Relaxed surfaces of Hf5TaC6 (C2/m)

Miller indices refer to the conventional cell with roughly a = 5.7 Å, b = 9.8 Å, c = 5.7 Å, beta = 109.5°. A slab's termination, or an adsorbate's site, needn't be the most stable one. Unless it was free, the lattice is the bulk crystal's, which may come from another functional.

A (10-1) slab (30 C, 25 Hf and 5 Ta atoms), relaxed in r2SCAN:
60
Lattice="6.5128 0 0 0 9.7698 0 0 0 24.2869" pbc="T T F"
C 3.26 0 7.513
C 0.033 3.295 7.533
C 3.219 3.298 7.541
C 0.033 6.474 7.533
C 3.219 6.472 7.541
C 6.506 0 7.585
Hf 1.625 1.641 7.615
Hf 4.883 1.632 7.614
Hf 4.881 4.885 7.634
Hf 1.625 8.129 7.615
Hf 4.883 8.138 7.614
Ta 1.626 4.885 7.73
C 1.601 1.602 9.821
C 4.906 1.606 9.815
C 1.628 4.885 9.798
C 1.601 8.168 9.821
C 4.906 8.164 9.815
Ta 0.001 0 9.857
Hf 3.252 0 9.866
Hf 3.264 3.24 9.877
Hf 6.501 3.246 9.878
C 4.88 4.885 9.863
Hf 3.264 6.53 9.877
Hf 6.501 6.523 9.878
C 0 0 12.106
Hf 1.626 1.627 12.143
Hf 4.882 1.618 12.143
C 3.279 3.281 12.144
C 6.486 3.281 12.143
Hf 1.626 4.885 12.143
Ta 4.882 4.885 12.143
C 3.279 6.489 12.144
C 6.486 6.489 12.143
Hf 1.626 8.143 12.143
Hf 4.882 8.152 12.143
C 3.252 0 12.181
Hf 0 0 14.421
Ta 3.251 0 14.43
Hf 3.264 3.246 14.409
Hf 6.501 3.24 14.41
C 4.885 4.885 14.424
Hf 3.264 6.523 14.409
Hf 6.501 6.53 14.41
C 1.651 1.602 14.466
C 4.859 1.606 14.472
C 1.624 4.885 14.489
C 1.651 8.168 14.466
C 4.859 8.164 14.472
Ta 1.626 4.885 16.557
C 3.259 0 16.702
Hf 1.627 1.641 16.672
Hf 4.882 1.632 16.673
C 0.034 3.298 16.746
Hf 4.884 4.885 16.653
C 0.034 6.472 16.746
Hf 1.627 8.129 16.672
Hf 4.882 8.138 16.673
C 6.505 0 16.774
C 3.219 3.295 16.754
C 3.219 6.474 16.754
